Relaxed crystal structures

Pm2Zn6Si3 (P-62m), relaxed in r2SCAN:
{"group": "P-62m", "cell": {"a": 7.47, "c": 4.04}, "sites": [["Pm", "2c", "1/3", "2/3", 0], ["Zn", "3f", 0.1912, 0, 0], ["Zn", "3g", 0.7028, 0, 0.5], ["Si", "3g", 0.3744, 0, 0.5]]}

PmAu4Zn2 (I4/mmm), relaxed in r2SCAN:
{"group": "I4/mmm", "cell": {"a": 6.973, "c": 5.314}, "sites": [["Pm", "2a", 0, 0, 0], ["Zn", "4d", 0, 0.5, 0.25], ["Au", "8h", 0.3011, 0.3011, 0]]}

PmPd6Zn (Fm-3m), relaxed in r2SCAN:
{"group": "Fm-3m", "cell": {"a": 8.044}, "sites": [["Pm", "4a", 0, 0, 0], ["Zn", "4b", 0.5, 0.5, 0.5], ["Pd", "24d", 0, 0.25, 0.25]]}

PmMg2Zn4 (I4/mmm), relaxed in r2SCAN:
{"group": "I4/mmm", "cell": {"a": 6.871, "c": 5.516}, "sites": [["Pm", "2a", 0, 0, 0], ["Mg", "4d", 0, 0.5, 0.25], ["Zn", "8h", 0.3123, 0.3123, 0]]}

PmHg6Zn (Fm-3m), relaxed in r2SCAN:
{"group": "Fm-3m", "cell": {"a": 9.215}, "sites": [["Pm", "4a", 0, 0, 0], ["Zn", "4b", 0.5, 0.5, 0.5], ["Hg", "24d", 0, 0.25, 0.25]]}

PmHg7 (Fm-3m), relaxed in r2SCAN:
{"group": "Fm-3m", "cell": {"a": 9.357}, "sites": [["Pm", "4a", 0, 0, 0], ["Hg", "4b", 0.5, 0.5, 0.5], ["Hg", "24d", 0, 0.25, 0.25]]}

PmAu5Zn (I-4m2), relaxed in r2SCAN:
{"group": "I-4m2", "cell": {"a": 7.11, "c": 5.282}, "sites": [["Pm", "2a", 0, 0, 0], ["Zn", "2c", 0, 0.5, 0.25], ["Au", "2d", 0, 0.5, 0.75], ["Au", "8g", 0.3034, 0.3034, 0]]}

PmAu5Zn (P42/mmc), relaxed in r2SCAN:
{"group": "P4_2/mmc", "cell": {"a": 7.074, "c": 5.349}, "sites": [["Pm", "2c", 0, 0.5, 0], ["Zn", "2e", 0, 0, 0.25], ["Au", "2f", 0.5, 0.5, 0.25], ["Au", "8q", 0.2956, 0.1923, 0]]}

PmAg4Zn2 (I4/mmm), relaxed in r2SCAN:
{"group": "I4/mmm", "cell": {"a": 6.995, "c": 5.281}, "sites": [["Pm", "2a", 0, 0, 0], ["Zn", "4d", 0, 0.5, 0.25], ["Ag", "8h", 0.3041, 0.3041, 0]]}

PmAg5Zn (I-4m2), relaxed in r2SCAN:
{"group": "I-4m2", "cell": {"a": 7.08, "c": 5.317}, "sites": [["Pm", "2a", 0, 0, 0], ["Zn", "2c", 0, 0.5, 0.25], ["Ag", "2d", 0, 0.5, 0.75], ["Ag", "8g", 0.3052, 0.3052, 0]]}

PmMgZn4 (F-43m), relaxed in r2SCAN:
{"group": "F-43m", "cell": {"a": 7.576}, "sites": [["Pm", "4a", 0, 0, 0], ["Mg", "4c", 0.25, 0.25, 0.25], ["Zn", "16e", 0.6255, 0.6255, 0.6255]]}

Li2PmZn4 (I4/mmm), relaxed in r2SCAN:
{"group": "I4/mmm", "cell": {"a": 6.939, "c": 4.979}, "sites": [["Pm", "2a", 0, 0, 0], ["Li", "4d", 0, 0.5, 0.25], ["Zn", "8h", 0.3099, 0.3099, 0]]}

PmZn6 (I4/mmm), relaxed in r2SCAN:
{"group": "I4/mmm", "cell": {"a": 6.775, "c": 5.03}, "sites": [["Pm", "2a", 0, 0, 0], ["Zn", "4d", 0, 0.5, 0.25], ["Zn", "8h", 0.307, 0.307, 0]]}

PmMg4Zn2 (Fmmm), relaxed in r2SCAN:
{"group": "Fmmm", "cell": {"a": 10.562, "b": 9.792, "c": 5.761}, "sites": [["Pm", "4a", 0, 0, 0], ["Mg", "8f", 0.25, 0.25, 0.25], ["Zn", "8g", 0.29, 0, 0], ["Mg", "8h", 0, 0.3312, 0]]}

LaMg2Zn4 (P4/nmm), relaxed in r2SCAN:
{"group": "P4/nmm", "origin": 2, "cell": {"a": 6.894, "c": 5.787}, "sites": [["La", "2c", 0.25, 0.25, 0.1746], ["Mg", "2a", 0.75, 0.25, 0], ["Mg", "2b", 0.75, 0.25, 0.5], ["Zn", "8j", 0.0655, 0.0655, 0.7042]]}

PmCd4Zn2 (I4/mmm), relaxed in r2SCAN:
{"group": "I4/mmm", "cell": {"a": 7.404, "c": 5.313}, "sites": [["Pm", "2a", 0, 0, 0], ["Zn", "4d", 0, 0.5, 0.25], ["Cd", "8h", 0.3042, 0.3042, 0]]}

PmAu4Zn (F-43m), relaxed in r2SCAN:
{"group": "F-43m", "cell": {"a": 7.819}, "sites": [["Pm", "4a", 0, 0, 0], ["Zn", "4c", 0.25, 0.25, 0.25], ["Au", "16e", 0.6244, 0.6244, 0.6244]]}

PmAu5Zn (P4/nmm), relaxed in r2SCAN:
{"group": "P4/nmm", "origin": 2, "cell": {"a": 7.093, "c": 5.302}, "sites": [["Pm", "2c", 0.25, 0.25, 0.2446], ["Au", "2a", 0.75, 0.25, 0], ["Zn", "2b", 0.75, 0.25, 0.5], ["Au", "8j", 0.0535, 0.0535, 0.7427]]}

PmAg5Zn (P42/mmc), relaxed in r2SCAN:
{"group": "P4_2/mmc", "cell": {"a": 7.054, "c": 5.368}, "sites": [["Pm", "2c", 0, 0.5, 0], ["Zn", "2e", 0, 0, 0.25], ["Ag", "2f", 0.5, 0.5, 0.25], ["Ag", "8q", 0.3009, 0.1923, 0]]}

PmAg5Zn (P42/mmc), relaxed in PBEsol:
{"group": "P4_2/mmc", "cell": {"a": 6.982, "c": 5.306}, "sites": [["Pm", "2c", 0, 0.5, 0], ["Zn", "2e", 0, 0, 0.25], ["Ag", "2f", 0.5, 0.5, 0.25], ["Ag", "8q", 0.3007, 0.1927, 0]]}

PmAu4Zn2 (I4/mmm), relaxed in PBEsol:
{"group": "I4/mmm", "cell": {"a": 6.929, "c": 5.252}, "sites": [["Pm", "2a", 0, 0, 0], ["Zn", "4d", 0, 0.5, 0.25], ["Au", "8h", 0.3012, 0.3012, 0]]}
